Relaxed surfaces of CuIr (Fd-3m)

Miller indices refer to the conventional cell with roughly a = 7.5 Å. A slab's termination, or an adsorbate's site, needn't be the most stable one. Unless it was free, the lattice is the bulk crystal's, which may come from another functional.

A (111) slab (8 Cu and 8 Ir atoms), relaxed in RPBE with the first 8 atoms held:
16
Lattice="5.3753 0 0 -2.6876 4.6551 0 0 0 20.9033" pbc="T T F"
Cu 4.031 0.776 5.772
Ir 1.344 0.772 5.941
Ir -0.003 3.105 5.941
Ir 2.691 3.105 5.941
Cu 0 0 8.104
Cu 2.688 0 8.104
Cu -1.344 2.328 8.104
Ir 1.344 2.328 8.104
Ir -0.019 1.541 10.269
Ir 2.707 1.541 10.269
Cu -1.344 3.879 10.293
Ir 1.344 3.901 10.269
Ir 4.031 0.776 12.444
Cu 1.344 0.778 12.471
Cu 0.002 3.102 12.471
Cu 2.686 3.102 12.471

A (111) slab (8 Cu and 8 Ir atoms), relaxed in RPBE with the first 8 atoms held:
16
Lattice="5.3753 0 0 -2.6876 4.6551 0 0 0 20.9033" pbc="T T F"
Cu 1.344 0.773 5.913
Cu -0.002 3.105 5.913
Cu 2.69 3.105 5.913
Ir 4.031 0.776 5.952
Ir 0 1.552 8.104
Ir 2.688 1.552 8.104
Cu -1.344 3.879 8.104
Ir 1.344 3.879 8.104
Cu 2.697 0.005 10.289
Cu 5.366 0.005 10.289
Ir 1.344 2.328 10.276
Cu 4.031 2.317 10.289
Ir 1.344 0.773 12.446
Ir -0.002 3.105 12.446
Ir 2.69 3.105 12.446
Cu 4.031 0.776 12.62

A (111) slab with H2O added as an adsorbate (8 Cu, 2 H, 8 Ir and 1 O atoms), relaxed in RPBE with the first 8 atoms held:
19
Lattice="5.3753 0 0 -2.6876 4.6551 0 0 0 20.9033" pbc="T T F"
Cu 4.031 0.776 5.772
Ir 1.344 0.772 5.941
Ir -0.003 3.105 5.941
Ir 2.691 3.105 5.941
Cu 0 0 8.104
Cu 2.688 0 8.104
Cu -1.344 2.328 8.104
Ir 1.344 2.328 8.104
Ir -0.015 1.537 10.289
Ir 2.701 1.537 10.288
Cu -1.344 3.874 10.273
Ir 1.343 3.896 10.282
Cu 1.343 0.756 12.449
Cu -0.011 3.104 12.445
Cu 2.698 3.104 12.445
Ir 4.031 0.776 12.479
H 3.248 0.038 14.906
H 4.786 0.016 14.913
O 4.026 0.631 14.898

A (111) slab with H2O added as an adsorbate (8 Cu, 2 H, 8 Ir and 1 O atoms), relaxed in RPBE with the first 8 atoms held:
19
Lattice="5.3753 0 0 -2.6876 4.6551 0 0 0 20.9033" pbc="T T F"
Cu 1.344 0.773 5.913
Cu -0.002 3.105 5.913
Cu 2.69 3.105 5.913
Ir 4.031 0.776 5.952
Ir 0 1.552 8.104
Ir 2.688 1.552 8.104
Cu -1.344 3.879 8.104
Ir 1.344 3.879 8.104
Cu 2.699 0.006 10.288
Cu 5.365 0.006 10.289
Ir 1.345 2.328 10.279
Cu 4.032 2.315 10.289
Ir 1.346 0.77 12.442
Ir -0.003 3.106 12.443
Ir 2.691 3.104 12.444
Cu 4.033 0.775 12.632
H 0.364 1.542 15.974
O -0.394 1.22 16.488
H -0.022 0.479 16.994

A (111) slab with H2O added as an adsorbate (8 Cu, 2 H, 8 Ir and 1 O atoms), relaxed in RPBE with the first 8 atoms held:
19
Lattice="5.3753 0 0 -2.6876 4.6551 0 0 0 20.9033" pbc="T T F"
Cu 1.344 0.773 5.913
Cu -0.002 3.105 5.913
Cu 2.69 3.105 5.913
Ir 4.031 0.776 5.952
Ir 0 1.552 8.104
Ir 2.688 1.552 8.104
Cu -1.344 3.879 8.104
Ir 1.344 3.879 8.104
Cu 2.702 0.008 10.289
Cu 5.365 0.008 10.289
Ir 1.346 2.329 10.278
Cu 4.033 2.314 10.289
Ir 1.346 0.773 12.44
Ir -0.001 3.107 12.44
Ir 2.694 3.107 12.442
Cu 4.036 0.778 12.657
O 3.744 0.61 15.897
H 2.842 0.968 15.869
H 0.916 4.304 15.869

A (111) slab with NH3 added as an adsorbate (8 Cu, 3 H, 8 Ir and 1 N atoms), relaxed in RPBE with the first 8 atoms held:
20
Lattice="5.3753 0 0 -2.6876 4.6551 0 0 0 20.9033" pbc="T T F"
Cu 4.031 0.776 5.772
Ir 1.344 0.772 5.941
Ir -0.003 3.105 5.941
Ir 2.691 3.105 5.941
Cu 0 0 8.104
Cu 2.688 0 8.104
Cu -1.344 2.328 8.104
Ir 1.344 2.328 8.104
Ir -0.013 1.542 10.291
Ir 2.704 1.542 10.292
Cu -1.342 3.878 10.275
Ir 1.346 3.896 10.291
Cu 1.346 0.762 12.443
Cu -0.009 3.109 12.443
Cu 2.701 3.108 12.443
Ir 4.034 0.774 12.502
N 4.04 0.771 14.706
H -0.5 1.252 15.042
H 3.207 1.252 15.047
H 1.354 4.463 15.042

A (111) slab with NH3 added as an adsorbate (8 Cu, 3 H, 8 Ir and 1 N atoms), relaxed in RPBE with the first 8 atoms held:
20
Lattice="5.3753 0 0 -2.6876 4.6551 0 0 0 20.9033" pbc="T T F"
Cu 1.344 0.773 5.913
Cu -0.002 3.105 5.913
Cu 2.69 3.105 5.913
Ir 4.031 0.776 5.952
Ir 0 1.552 8.104
Ir 2.688 1.552 8.104
Cu -1.344 3.879 8.104
Ir 1.344 3.879 8.104
Cu 0.017 0.071 10.309
Cu 2.67 0.071 10.309
Cu -1.344 2.354 10.251
Ir 1.343 2.418 10.31
Ir -0.036 3.172 12.391
Ir 2.722 3.171 12.391
Cu 4.031 0.841 12.549
Ir 1.343 0.869 12.634
N 1.337 0.83 14.796
H 0.526 0.31 15.135
H 2.192 0.391 15.143
H 1.289 1.802 15.11
